Relaxed structures from a DFT study of an adlayer of CH2CHCH2 on Pt(111)

They can include metastable forms and reference structures, such as a clean host or a free molecule. Learned potentials proposed many of the starting structures, and made any amorphous part.

A slab (C9H15Pt76), relaxed in rev-vdW-DF2 with the first 38 atoms held:
100
Lattice="12.1874 0 0 -6.0937 10.5546 0 0 0 25" pbc="T T F"
Pt 0 0 6
Pt 4.811 0.555 6
Pt 9.622 1.111 6
Pt 2.245 1.667 6
Pt 7.056 2.222 6
Pt -0.321 2.777 6
Pt 4.49 3.333 6
Pt 9.301 3.889 6
Pt 1.924 4.444 6
Pt 6.735 5 6
Pt -0.641 5.555 6
Pt 4.169 6.111 6
Pt -3.207 6.666 6
Pt 1.604 7.222 6
Pt 6.414 7.777 6
Pt -0.962 8.333 6
Pt 3.849 8.888 6
Pt -3.528 9.444 6
Pt 1.283 9.999 6
Pt 3.207 0.37 8.283
Pt 8.018 0.926 8.283
Pt 0.641 1.481 8.283
Pt 5.452 2.037 8.283
Pt 10.263 2.592 8.283
Pt 2.886 3.148 8.283
Pt 7.697 3.703 8.283
Pt 0.321 4.259 8.283
Pt 5.132 4.814 8.283
Pt -2.245 5.37 8.283
Pt 2.566 5.925 8.283
Pt 7.377 6.481 8.283
Pt 0 7.036 8.283
Pt 4.811 7.592 8.283
Pt -2.566 8.147 8.283
Pt 2.245 8.703 8.283
Pt -5.132 9.258 8.283
Pt -0.321 9.814 8.283
Pt 4.49 10.369 8.283
Pt 1.62 0.177 10.51
Pt 8.356 5.152 10.539
Pt 5.748 6.289 10.533
Pt -1.58 6.837 10.538
Pt -4.163 7.942 10.522
Pt 5.451 9.064 10.512
Pt 6.43 0.704 10.562
Pt 11.222 1.294 10.551
Pt 3.861 1.865 10.553
Pt 8.655 2.397 10.556
Pt 1.266 2.973 10.571
Pt 6.059 3.506 10.552
Pt -1.288 4.045 10.58
Pt 3.511 4.63 10.565
Pt 0.99 5.74 10.609
Pt 3.191 7.39 10.61
Pt 0.664 8.512 10.558
Pt -1.895 9.596 10.566
Pt 2.902 10.211 10.59
Pt 4.806 0.554 12.819
Pt 2.262 1.604 12.794
Pt 6.999 2.213 12.796
Pt 6.75 5.007 12.775
Pt -0.653 5.508 12.794
Pt -3.217 6.651 12.812
Pt 6.44 7.775 12.812
Pt 3.899 8.898 12.804
Pt -3.516 9.424 12.816
Pt -6.063 10.507 12.793
Pt -0.279 2.713 12.937
Pt 9.233 3.888 12.945
Pt 4.206 6.141 12.945
Pt -1.001 8.289 12.934
Pt 1.331 10.037 12.942
Pt 9.658 1.162 12.989
Pt 4.45 3.385 12.984
Pt 1.898 4.41 12.958
Pt 1.565 7.284 12.995
C 10.033 2.076 14.936
C 3.895 4.183 14.935
C 0.964 8.076 14.934
C -0.695 2.336 14.961
C 9.207 3.309 14.961
C 2.415 4.083 14.967
C 4.406 5.577 14.957
C -0.517 7.979 14.952
C 1.475 9.47 14.959
H -0.084 1.492 15.303
H 2.038 3.107 15.293
H 8.171 3.161 15.288
H 5.452 5.68 15.271
H -0.91 7.01 15.285
H 2.514 9.565 15.297
H 9.666 1.214 15.519
H -0.42 3.278 15.461
H 4.462 3.43 15.508
H 9.681 4.16 15.476
H 1.919 4.91 15.5
H 3.754 6.288 15.489
H 1.517 7.335 15.536
H -1.022 8.818 15.455
H 0.81 10.185 15.47

A slab (C12H20Pt76), relaxed in rev-vdW-DF2 with the first 38 atoms held:
108
Lattice="12.1874 0 0 -6.0937 10.5546 0 0 0 25" pbc="T T F"
Pt 0 0 6
Pt 4.811 0.555 6
Pt 9.622 1.111 6
Pt 2.245 1.667 6
Pt 7.056 2.222 6
Pt -0.321 2.777 6
Pt 4.49 3.333 6
Pt 9.301 3.889 6
Pt 1.924 4.444 6
Pt 6.735 5 6
Pt -0.641 5.555 6
Pt 4.169 6.111 6
Pt -3.207 6.666 6
Pt 1.604 7.222 6
Pt 6.414 7.777 6
Pt -0.962 8.333 6
Pt 3.849 8.888 6
Pt -3.528 9.444 6
Pt 1.283 9.999 6
Pt 3.207 0.37 8.283
Pt 8.018 0.926 8.283
Pt 0.641 1.481 8.283
Pt 5.452 2.037 8.283
Pt 10.263 2.592 8.283
Pt 2.886 3.148 8.283
Pt 7.697 3.703 8.283
Pt 0.321 4.259 8.283
Pt 5.132 4.814 8.283
Pt -2.245 5.37 8.283
Pt 2.566 5.925 8.283
Pt 7.377 6.481 8.283
Pt 0 7.036 8.283
Pt 4.811 7.592 8.283
Pt -2.566 8.147 8.283
Pt 2.245 8.703 8.283
Pt -5.132 9.258 8.283
Pt -0.321 9.814 8.283
Pt 4.49 10.369 8.283
Pt 1.632 0.168 10.522
Pt 11.215 1.284 10.522
Pt 1.295 2.978 10.52
Pt -1.312 4.062 10.542
Pt 8.359 5.166 10.549
Pt 0.639 8.521 10.548
Pt 5.477 9.046 10.542
Pt 6.44 0.725 10.613
Pt 3.873 1.864 10.556
Pt 8.641 2.389 10.559
Pt 6.073 3.488 10.558
Pt 3.533 4.643 10.557
Pt 0.978 5.744 10.593
Pt 5.766 6.319 10.552
Pt -1.616 6.848 10.583
Pt 3.192 7.389 10.6
Pt -4.148 7.947 10.557
Pt -1.916 9.601 10.612
Pt 2.895 10.191 10.58
Pt 6.729 4.991 12.714
Pt 0.013 0.018 12.776
Pt 4.813 0.565 12.825
Pt 2.25 1.649 12.784
Pt -0.29 2.766 12.771
Pt -0.656 5.493 12.792
Pt 3.914 8.881 12.792
Pt 9.688 1.094 12.946
Pt 1.888 4.421 12.935
Pt 4.212 6.149 12.946
Pt -0.988 8.278 12.946
Pt -3.522 9.49 12.943
Pt 1.328 10.015 12.948
Pt 6.999 2.242 12.964
Pt 4.426 3.393 12.979
Pt 9.28 3.803 12.952
Pt -3.219 6.585 12.952
Pt 1.58 7.262 12.957
Pt 6.495 7.803 12.957
C 9.759 1.743 14.946
C 8.924 2.971 14.915
C 3.852 4.173 14.927
C -3.854 6.746 14.949
C -0.452 7.911 14.943
C 7.412 7.913 14.915
C 1.028 8.003 14.912
C 1.531 9.399 14.943
C 7.46 2.705 14.957
C 2.369 4.093 14.951
C 4.375 5.565 14.953
C -4.084 9.228 14.95
H 10.8 1.914 15.249
H 1.97 3.124 15.276
H 6.858 3.561 15.288
H 5.418 5.649 15.284
H 7.857 5.809 15.267
H -0.829 6.931 15.261
H 2.578 9.485 15.26
H -4.718 10.064 15.271
H 9.311 0.909 15.505
H 7.186 1.793 15.511
H 4.398 3.418 15.519
H 9.292 3.832 15.499
H 1.879 4.928 15.477
H 3.731 6.277 15.494
H -2.927 6.928 15.514
H 1.583 7.263 15.515
H 6.478 7.833 15.498
H -0.937 8.736 15.491
H -3.125 9.22 15.49
H 0.877 10.095 15.494

A slab (C12H20Pt76), relaxed in rev-vdW-DF2 with the first 38 atoms held:
108
Lattice="12.1874 0 0 -6.0937 10.5546 0 0 0 25" pbc="T T F"
Pt 0 0 6
Pt 4.811 0.555 6
Pt 9.622 1.111 6
Pt 2.245 1.667 6
Pt 7.056 2.222 6
Pt -0.321 2.777 6
Pt 4.49 3.333 6
Pt 9.301 3.889 6
Pt 1.924 4.444 6
Pt 6.735 5 6
Pt -0.641 5.555 6
Pt 4.169 6.111 6
Pt -3.207 6.666 6
Pt 1.604 7.222 6
Pt 6.414 7.777 6
Pt -0.962 8.333 6
Pt 3.849 8.888 6
Pt -3.528 9.444 6
Pt 1.283 9.999 6
Pt 3.207 0.37 8.283
Pt 8.018 0.926 8.283
Pt 0.641 1.481 8.283
Pt 5.452 2.037 8.283
Pt 10.263 2.592 8.283
Pt 2.886 3.148 8.283
Pt 7.697 3.703 8.283
Pt 0.321 4.259 8.283
Pt 5.132 4.814 8.283
Pt -2.245 5.37 8.283
Pt 2.566 5.925 8.283
Pt 7.377 6.481 8.283
Pt 0 7.036 8.283
Pt 4.811 7.592 8.283
Pt -2.566 8.147 8.283
Pt 2.245 8.703 8.283
Pt -5.132 9.258 8.283
Pt -0.321 9.814 8.283
Pt 4.49 10.369 8.283
Pt 1.629 0.17 10.518
Pt 11.22 1.297 10.532
Pt 3.86 1.871 10.548
Pt 8.652 2.398 10.55
Pt 6.059 3.506 10.535
Pt 8.361 5.167 10.55
Pt 5.474 9.043 10.534
Pt 6.419 0.695 10.556
Pt 1.263 2.981 10.559
Pt -1.291 4.052 10.579
Pt 3.517 4.644 10.559
Pt 0.979 5.748 10.603
Pt 5.766 6.317 10.56
Pt -1.616 6.839 10.584
Pt 3.19 7.395 10.602
Pt -4.152 7.944 10.557
Pt 0.639 8.511 10.55
Pt -1.927 9.591 10.611
Pt 2.904 10.206 10.579
Pt 6.728 4.968 12.74
Pt 6.09 10.551 12.746
Pt 4.806 0.566 12.815
Pt 2.254 1.648 12.776
Pt 6.995 2.204 12.787
Pt -0.647 5.514 12.797
Pt 3.903 8.9 12.791
Pt -0.29 2.735 12.932
Pt 9.233 3.862 12.938
Pt 1.896 4.424 12.947
Pt 4.212 6.155 12.942
Pt -3.525 9.491 12.942
Pt 1.328 10.041 12.93
Pt 9.651 1.16 12.981
Pt 4.444 3.393 12.981
Pt -3.225 6.606 12.955
Pt 1.585 7.287 12.977
Pt 6.486 7.8 12.958
Pt -0.985 8.289 12.95
C 10.038 2.061 14.932
C 3.882 4.19 14.93
C 7.401 7.928 14.918
C 1.039 8.079 14.923
C -4.093 9.242 14.947
C 1.527 9.482 14.942
C -0.692 2.338 14.952
C 9.208 3.291 14.955
C 2.401 4.096 14.958
C 4.394 5.585 14.952
C -3.863 6.763 14.953
C -0.441 7.967 14.953
H -0.072 1.499 15.292
H 2.021 3.12 15.283
H 8.172 3.138 15.283
H 5.438 5.675 15.277
H 7.85 5.824 15.266
H -0.805 6.987 15.287
H 2.571 9.592 15.263
H -4.727 10.08 15.265
H 9.68 1.201 15.523
H -0.424 3.276 15.463
H 4.443 3.441 15.514
H 9.682 4.14 15.474
H 1.905 4.922 15.493
H 3.746 6.295 15.491
H -2.936 6.945 15.518
H 1.604 7.351 15.53
H 6.469 7.85 15.502
H -0.939 8.793 15.487
H -3.137 9.239 15.493
H 0.863 10.186 15.469

A slab (C12H20Pt76), relaxed in rev-vdW-DF2 with the first 38 atoms held:
108
Lattice="12.1874 0 0 -6.0937 10.5546 0 0 0 25" pbc="T T F"
Pt 0 0 6
Pt 4.811 0.555 6
Pt 9.622 1.111 6
Pt 2.245 1.667 6
Pt 7.056 2.222 6
Pt -0.321 2.777 6
Pt 4.49 3.333 6
Pt 9.301 3.889 6
Pt 1.924 4.444 6
Pt 6.735 5 6
Pt -0.641 5.555 6
Pt 4.169 6.111 6
Pt -3.207 6.666 6
Pt 1.604 7.222 6
Pt 6.414 7.777 6
Pt -0.962 8.333 6
Pt 3.849 8.888 6
Pt -3.528 9.444 6
Pt 1.283 9.999 6
Pt 3.207 0.37 8.283
Pt 8.018 0.926 8.283
Pt 0.641 1.481 8.283
Pt 5.452 2.037 8.283
Pt 10.263 2.592 8.283
Pt 2.886 3.148 8.283
Pt 7.697 3.703 8.283
Pt 0.321 4.259 8.283
Pt 5.132 4.814 8.283
Pt -2.245 5.37 8.283
Pt 2.566 5.925 8.283
Pt 7.377 6.481 8.283
Pt 0 7.036 8.283
Pt 4.811 7.592 8.283
Pt -2.566 8.147 8.283
Pt 2.245 8.703 8.283
Pt -5.132 9.258 8.283
Pt -0.321 9.814 8.283
Pt 4.49 10.369 8.283
Pt 1.632 0.172 10.516
Pt 11.223 1.301 10.531
Pt 6.064 3.498 10.545
Pt -1.285 4.065 10.544
Pt 0.638 8.513 10.549
Pt 5.474 9.042 10.533
Pt 6.427 0.705 10.568
Pt 3.855 1.87 10.556
Pt 8.665 2.406 10.591
Pt 1.248 2.974 10.579
Pt 3.519 4.631 10.562
Pt 8.358 5.166 10.553
Pt 0.989 5.746 10.591
Pt 5.773 6.307 10.566
Pt -1.622 6.852 10.576
Pt 3.195 7.38 10.595
Pt -4.154 7.949 10.555
Pt -1.925 9.602 10.614
Pt 2.896 10.192 10.559
Pt 0.006 0.004 12.742
Pt 4.808 0.575 12.824
Pt 2.223 1.655 12.786
Pt 7.029 2.212 12.824
Pt 6.745 4.948 12.753
Pt -0.629 5.542 12.762
Pt 3.899 8.865 12.778
Pt 9.649 1.06 12.934
Pt 1.88 4.406 12.949
Pt 4.214 6.136 12.942
Pt -0.987 8.302 12.947
Pt -3.529 9.499 12.945
Pt 1.313 10.028 12.935
Pt -0.385 2.759 12.981
Pt 4.44 3.381 12.988
Pt 9.301 3.905 12.95
Pt -3.233 6.626 12.951
Pt 1.583 7.274 12.973
Pt 6.481 7.798 12.955
C -1.349 2.635 14.937
C 3.861 4.177 14.934
C 7.385 7.94 14.918
C -0.456 7.96 14.948
C 1.025 8.052 14.92
C -4.114 9.257 14.948
C 1.528 9.448 14.941
C 10.168 1.313 14.952
C 9.885 3.771 14.961
C 2.378 4.089 14.961
C 4.379 5.569 14.954
C -3.873 6.781 14.95
H 10.802 0.479 15.278
H 1.992 3.117 15.293
H -1.868 4.722 15.29
H 5.421 5.654 15.285
H 7.849 5.838 15.263
H -0.833 6.984 15.277
H 2.574 9.543 15.253
H -4.75 10.095 15.258
H 9.195 1.314 15.469
H -0.424 2.74 15.529
H 4.418 3.426 15.518
H 8.939 3.553 15.484
H 1.886 4.921 15.492
H 3.731 6.285 15.487
H -2.946 6.971 15.511
H 1.58 7.318 15.529
H 6.452 7.856 15.501
H -0.943 8.789 15.488
H -3.16 9.256 15.499
H 0.877 10.158 15.479

A slab (C12H20Pt76), relaxed in rev-vdW-DF2 with the first 38 atoms held:
108
Lattice="12.1874 0 0 -6.0937 10.5546 0 0 0 25" pbc="T T F"
Pt 0 0 6
Pt 4.811 0.555 6
Pt 9.622 1.111 6
Pt 2.245 1.667 6
Pt 7.056 2.222 6
Pt -0.321 2.777 6
Pt 4.49 3.333 6
Pt 9.301 3.889 6
Pt 1.924 4.444 6
Pt 6.735 5 6
Pt -0.641 5.555 6
Pt 4.169 6.111 6
Pt -3.207 6.666 6
Pt 1.604 7.222 6
Pt 6.414 7.777 6
Pt -0.962 8.333 6
Pt 3.849 8.888 6
Pt -3.528 9.444 6
Pt 1.283 9.999 6
Pt 3.207 0.37 8.283
Pt 8.018 0.926 8.283
Pt 0.641 1.481 8.283
Pt 5.452 2.037 8.283
Pt 10.263 2.592 8.283
Pt 2.886 3.148 8.283
Pt 7.697 3.703 8.283
Pt 0.321 4.259 8.283
Pt 5.132 4.814 8.283
Pt -2.245 5.37 8.283
Pt 2.566 5.925 8.283
Pt 7.377 6.481 8.283
Pt 0 7.036 8.283
Pt 4.811 7.592 8.283
Pt -2.566 8.147 8.283
Pt 2.245 8.703 8.283
Pt -5.132 9.258 8.283
Pt -0.321 9.814 8.283
Pt 4.49 10.369 8.283
Pt 1.616 0.166 10.534
Pt 3.866 1.868 10.546
Pt 1.283 2.964 10.522
Pt 3.522 4.643 10.548
Pt 8.356 5.14 10.532
Pt -4.161 7.949 10.542
Pt 0.628 8.512 10.537
Pt 6.418 0.748 10.557
Pt 11.234 1.27 10.56
Pt 8.664 2.387 10.552
Pt 6.071 3.503 10.559
Pt -1.301 4.091 10.621
Pt 0.949 5.703 10.61
Pt 5.777 6.312 10.553
Pt -1.571 6.838 10.566
Pt 3.23 7.389 10.552
Pt 5.484 9.068 10.59
Pt -1.945 9.599 10.599
Pt 2.907 10.189 10.56
Pt 4.797 0.538 12.82
Pt 2.27 1.633 12.758
Pt -0.302 2.751 12.781
Pt 6.748 4.991 12.751
Pt -3.204 6.61 12.752
Pt 1.666 7.231 12.77
Pt 3.863 8.876 12.826
Pt 1.29 9.992 12.799
Pt 0.025 0.019 12.938
Pt 9.663 1.063 12.941
Pt 6.979 2.207 12.923
Pt 1.903 4.393 12.928
Pt 4.214 6.12 12.949
Pt 6.455 7.726 12.947
Pt -0.983 8.344 12.938
Pt 4.444 3.367 12.958
Pt 9.235 3.773 12.987
Pt -0.668 5.509 13.043
Pt -3.574 9.424 12.982
C 7.364 2.592 14.943
C 8.822 2.866 14.93
C 2.402 4.03 14.936
C 3.884 4.112 14.915
C 4.396 5.507 14.948
C -4.538 9.319 14.933
C 9.664 1.643 14.954
C -0.218 6.676 15.04
C -0.856 7.988 15
C 6.997 7.985 14.955
C -5.512 10.438 14.953
C -0.923 5.449 15.162
H 0.872 6.667 15.159
H 0.995 0.843 15.289
H 10.695 1.812 15.289
H 2.007 3.057 15.257
H 6.753 3.435 15.288
H 5.441 5.599 15.269
H 7.647 7.159 15.274
H 7.085 1.653 15.448
H -1.987 5.506 15.408
H -1.882 7.995 15.392
H -0.239 8.796 15.412
H 9.202 0.786 15.471
H 4.431 3.36 15.509
H 9.162 3.712 15.548
H -0.404 4.565 15.544
H 1.929 4.855 15.493
H 3.747 6.213 15.493
H 6.031 7.971 15.487
H -3.621 9.45 15.533
H 5.732 10.198 15.469

A slab (C15H25Pt76), relaxed in rev-vdW-DF2 with the first 38 atoms held:
116
Lattice="12.1874 0 0 -6.0937 10.5546 0 0 0 25" pbc="T T F"
Pt 0 0 6
Pt 4.811 0.555 6
Pt 9.622 1.111 6
Pt 2.245 1.667 6
Pt 7.056 2.222 6
Pt -0.321 2.777 6
Pt 4.49 3.333 6
Pt 9.301 3.889 6
Pt 1.924 4.444 6
Pt 6.735 5 6
Pt -0.641 5.555 6
Pt 4.169 6.111 6
Pt -3.207 6.666 6
Pt 1.604 7.222 6
Pt 6.414 7.777 6
Pt -0.962 8.333 6
Pt 3.849 8.888 6
Pt -3.528 9.444 6
Pt 1.283 9.999 6
Pt 3.207 0.37 8.283
Pt 8.018 0.926 8.283
Pt 0.641 1.481 8.283
Pt 5.452 2.037 8.283
Pt 10.263 2.592 8.283
Pt 2.886 3.148 8.283
Pt 7.697 3.703 8.283
Pt 0.321 4.259 8.283
Pt 5.132 4.814 8.283
Pt -2.245 5.37 8.283
Pt 2.566 5.925 8.283
Pt 7.377 6.481 8.283
Pt 0 7.036 8.283
Pt 4.811 7.592 8.283
Pt -2.566 8.147 8.283
Pt 2.245 8.703 8.283
Pt -5.132 9.258 8.283
Pt -0.321 9.814 8.283
Pt 4.49 10.369 8.283
Pt 1.646 0.167 10.51
Pt 11.203 1.299 10.521
Pt -1.302 4.058 10.532
Pt 3.516 4.627 10.53
Pt 8.367 5.167 10.547
Pt 5.783 6.302 10.539
Pt -4.13 7.962 10.546
Pt 5.484 9.044 10.512
Pt 3.881 1.851 10.597
Pt 8.625 2.398 10.631
Pt 1.244 2.963 10.556
Pt 6.073 3.474 10.568
Pt 0.969 5.741 10.558
Pt -1.622 6.884 10.578
Pt 3.188 7.391 10.559
Pt 0.625 8.535 10.552
Pt 2.871 10.21 10.551
Pt 6.405 0.705 10.686
Pt -1.901 9.647 10.704
Pt 0.021 0.003 12.723
Pt 6.748 4.959 12.727
Pt -0.654 5.54 12.743
Pt 3.933 8.883 12.731
Pt 2.192 1.664 12.751
Pt 9.665 1.06 12.949
Pt -0.385 2.759 12.949
Pt 4.397 3.476 12.943
Pt 1.845 4.412 12.905
Pt 4.212 6.183 12.871
Pt 1.571 7.209 12.888
Pt 6.485 7.785 12.91
Pt 7.034 2.223 12.986
Pt 9.31 3.897 12.96
Pt -3.225 6.617 12.95
Pt -0.965 8.291 13.005
Pt -3.543 9.468 12.973
Pt 1.395 9.949 12.988
Pt 4.785 0.586 13.117
C 10.287 1.285 14.943
C -1.271 2.631 14.92
C 2.333 4.191 14.925
C 3.813 4.321 14.893
C 4.317 5.715 14.9
C 8.258 6.694 14.929
C 1.15 7.849 14.884
C 7.317 7.846 14.892
C 1.857 9.156 14.905
C 6.598 2.106 15.031
C 9.94 3.749 14.96
C -0.338 7.912 14.972
C -4.166 9.15 14.956
C 5.645 0.989 15.133
H 2.943 9.044 15.051
H 10.972 0.472 15.22
C 4.23 1 15.165
H 3.654 1.917 15.239
H 7.796 5.737 15.207
H 1.97 3.218 15.285
H -1.818 4.706 15.281
H 5.351 5.805 15.256
H -0.783 6.97 15.319
H -4.781 9.995 15.295
H 6.084 0.046 15.439
H 6.222 3.085 15.352
H 1.815 5.013 15.443
H 3.661 6.439 15.408
H 9.357 1.23 15.529
H 7.545 1.872 15.533
H -0.343 2.76 15.503
H 9.013 3.523 15.511
H 4.378 3.624 15.529
H -3.021 6.881 15.524
H 1.622 7.034 15.457
H 6.382 7.757 15.47
H -3.225 9.076 15.524
H 3.741 0.131 15.598
H -0.725 8.76 15.561
H 1.486 9.891 15.637

A slab (C15H25Pt76), relaxed in rev-vdW-DF2 with the first 38 atoms held:
116
Lattice="12.1874 0 0 -6.0937 10.5546 0 0 0 25" pbc="T T F"
Pt 0 0 6
Pt 4.811 0.555 6
Pt 9.622 1.111 6
Pt 2.245 1.667 6
Pt 7.056 2.222 6
Pt -0.321 2.777 6
Pt 4.49 3.333 6
Pt 9.301 3.889 6
Pt 1.924 4.444 6
Pt 6.735 5 6
Pt -0.641 5.555 6
Pt 4.169 6.111 6
Pt -3.207 6.666 6
Pt 1.604 7.222 6
Pt 6.414 7.777 6
Pt -0.962 8.333 6
Pt 3.849 8.888 6
Pt -3.528 9.444 6
Pt 1.283 9.999 6
Pt 3.207 0.37 8.283
Pt 8.018 0.926 8.283
Pt 0.641 1.481 8.283
Pt 5.452 2.037 8.283
Pt 10.263 2.592 8.283
Pt 2.886 3.148 8.283
Pt 7.697 3.703 8.283
Pt 0.321 4.259 8.283
Pt 5.132 4.814 8.283
Pt -2.245 5.37 8.283
Pt 2.566 5.925 8.283
Pt 7.377 6.481 8.283
Pt 0 7.036 8.283
Pt 4.811 7.592 8.283
Pt -2.566 8.147 8.283
Pt 2.245 8.703 8.283
Pt -5.132 9.258 8.283
Pt -0.321 9.814 8.283
Pt 4.49 10.369 8.283
Pt 1.629 0.158 10.506
Pt 11.202 1.311 10.519
Pt 3.866 1.858 10.546
Pt 1.261 2.981 10.541
Pt 3.51 4.646 10.534
Pt 5.777 6.303 10.548
Pt -4.138 7.942 10.546
Pt 5.461 9.041 10.522
Pt 6.401 0.715 10.555
Pt 8.626 2.404 10.595
Pt 6.082 3.482 10.56
Pt -1.29 4.073 10.611
Pt 8.373 5.169 10.559
Pt 0.955 5.74 10.627
Pt -1.603 6.843 10.603
Pt 3.199 7.398 10.577
Pt 0.651 8.531 10.589
Pt -1.906 9.583 10.637
Pt 2.884 10.219 10.592
Pt 2.234 1.644 12.733
Pt 6.741 4.965 12.736
Pt 6.082 10.548 12.721
Pt 3.891 8.923 12.81
Pt 4.748 0.542 12.877
Pt -0.273 2.744 12.904
Pt 4.455 3.439 12.901
Pt 1.91 4.4 12.949
Pt -0.686 5.526 12.932
Pt 4.226 6.172 12.914
Pt 1.681 7.269 12.906
Pt 6.461 7.815 12.92
Pt -3.532 9.466 12.926
Pt 9.68 1.172 12.985
Pt 6.936 2.165 12.986
Pt 9.223 3.855 12.966
Pt -3.264 6.634 12.965
Pt -0.89 8.247 13.044
Pt 1.337 10.054 12.96
C 4.985 0.886 14.915
C 6.416 1.282 14.928
C 10.143 2.051 14.928
C -0.586 2.318 14.925
C 2.519 3.975 14.923
C 3.989 4.18 14.878
C 4.422 5.601 14.917
C 8.23 6.821 14.948
C -0.18 7.402 14.948
C 1.306 7.43 14.946
C 7.307 7.982 14.894
C -4.155 9.281 14.921
C 7.292 0.087 14.974
C 9.32 3.288 14.98
C -0.681 6.006 14.963
H 0.03 1.463 15.234
H 2.225 2.953 15.202
H 5.461 5.733 15.246
H -4.769 10.14 15.218
H 4.264 1.628 15.272
H 7.768 5.877 15.268
H 1.793 8.321 15.346
H 8.291 0.242 15.388
H 8.309 3.153 15.376
H 0.02 5.296 15.425
H -1.683 5.881 15.373
H 1.74 6.53 15.395
H -1.294 10.467 15.393
H 9.819 1.198 15.545
H -0.295 3.232 15.463
H 4.611 3.489 15.471
H -2.362 4.122 15.485
H 1.98 4.709 15.544
H 3.75 6.274 15.47
H -3.054 7.04 15.538
H 6.372 7.922 15.475
H -3.213 9.253 15.493
H 0.698 9.801 15.47
H 6.685 2.15 15.552
H -0.711 8.136 15.581

A slab (C15H25Pt76), relaxed in rev-vdW-DF2 with the first 38 atoms held:
116
Lattice="12.1874 0 0 -6.0937 10.5546 0 0 0 25" pbc="T T F"
Pt 0 0 6
Pt 4.811 0.555 6
Pt 9.622 1.111 6
Pt 2.245 1.667 6
Pt 7.056 2.222 6
Pt -0.321 2.777 6
Pt 4.49 3.333 6
Pt 9.301 3.889 6
Pt 1.924 4.444 6
Pt 6.735 5 6
Pt -0.641 5.555 6
Pt 4.169 6.111 6
Pt -3.207 6.666 6
Pt 1.604 7.222 6
Pt 6.414 7.777 6
Pt -0.962 8.333 6
Pt 3.849 8.888 6
Pt -3.528 9.444 6
Pt 1.283 9.999 6
Pt 3.207 0.37 8.283
Pt 8.018 0.926 8.283
Pt 0.641 1.481 8.283
Pt 5.452 2.037 8.283
Pt 10.263 2.592 8.283
Pt 2.886 3.148 8.283
Pt 7.697 3.703 8.283
Pt 0.321 4.259 8.283
Pt 5.132 4.814 8.283
Pt -2.245 5.37 8.283
Pt 2.566 5.925 8.283
Pt 7.377 6.481 8.283
Pt 0 7.036 8.283
Pt 4.811 7.592 8.283
Pt -2.566 8.147 8.283
Pt 2.245 8.703 8.283
Pt -5.132 9.258 8.283
Pt -0.321 9.814 8.283
Pt 4.49 10.369 8.283
Pt 1.608 0.177 10.501
Pt 6.417 0.718 10.546
Pt 11.207 1.314 10.524
Pt 3.865 1.881 10.54
Pt 1.262 2.997 10.546
Pt 3.519 4.651 10.541
Pt 8.375 5.162 10.55
Pt -4.145 7.944 10.539
Pt 5.457 9.034 10.531
Pt 8.64 2.4 10.596
Pt 6.099 3.485 10.558
Pt -1.279 4.074 10.624
Pt 0.971 5.745 10.639
Pt 5.773 6.304 10.55
Pt -1.603 6.82 10.573
Pt 3.189 7.383 10.644
Pt 0.684 8.522 10.578
Pt -1.937 9.639 10.558
Pt 2.906 10.213 10.592
Pt 2.239 1.654 12.733
Pt 6.774 4.967 12.735
Pt -0.993 8.37 12.739
Pt 6.09 10.549 12.727
Pt 3.909 8.924 12.835
Pt 4.755 0.575 12.863
Pt -0.258 2.747 12.922
Pt 4.493 3.416 12.881
Pt -0.622 5.55 12.946
Pt -3.224 6.628 12.935
Pt 6.483 7.81 12.936
Pt -3.545 9.491 12.905
Pt 1.359 10.038 12.932
Pt 9.69 1.179 12.994
Pt 6.97 2.153 12.993
Pt 9.258 3.866 12.957
Pt 1.96 4.387 12.977
Pt 4.261 6.158 12.955
Pt 1.664 7.258 13.032
C 5.032 0.838 14.905
C 6.468 1.223 14.925
C 10.141 2.066 14.935
C -0.581 2.289 14.937
C 2.62 3.934 14.935
C 4.097 4.099 14.874
C 4.604 5.496 14.916
C -3.849 6.816 14.933
C 7.386 7.955 14.896
C -4.113 9.273 14.913
C 7.336 0.019 14.955
C 9.353 3.329 14.976
C -0.384 5.918 14.995
C 0.318 7.195 14.996
H -0.312 8.096 15.042
H 0.007 1.411 15.232
H 2.312 2.913 15.203
H 5.673 5.546 15.164
C 1.722 7.332 15.157
H -4.744 10.114 15.227
H 4.318 1.567 15.295
H 7.91 5.866 15.278
H 8.337 0.166 15.365
H 8.339 3.228 15.377
H 0.195 5.093 15.423
H -1.39 5.975 15.421
H -1.247 10.404 15.351
H -0.263 3.182 15.495
H 4.698 3.381 15.453
H -2.303 4.156 15.466
H 2.256 6.465 15.535
H -2.929 7.059 15.489
H 6.463 7.868 15.494
H 2.141 8.286 15.477
H -3.157 9.266 15.461
H 0.743 9.73 15.45
H 9.787 1.232 15.562
H 6.746 2.076 15.566
H 2.108 4.66 15.584
H 4.044 6.192 15.557
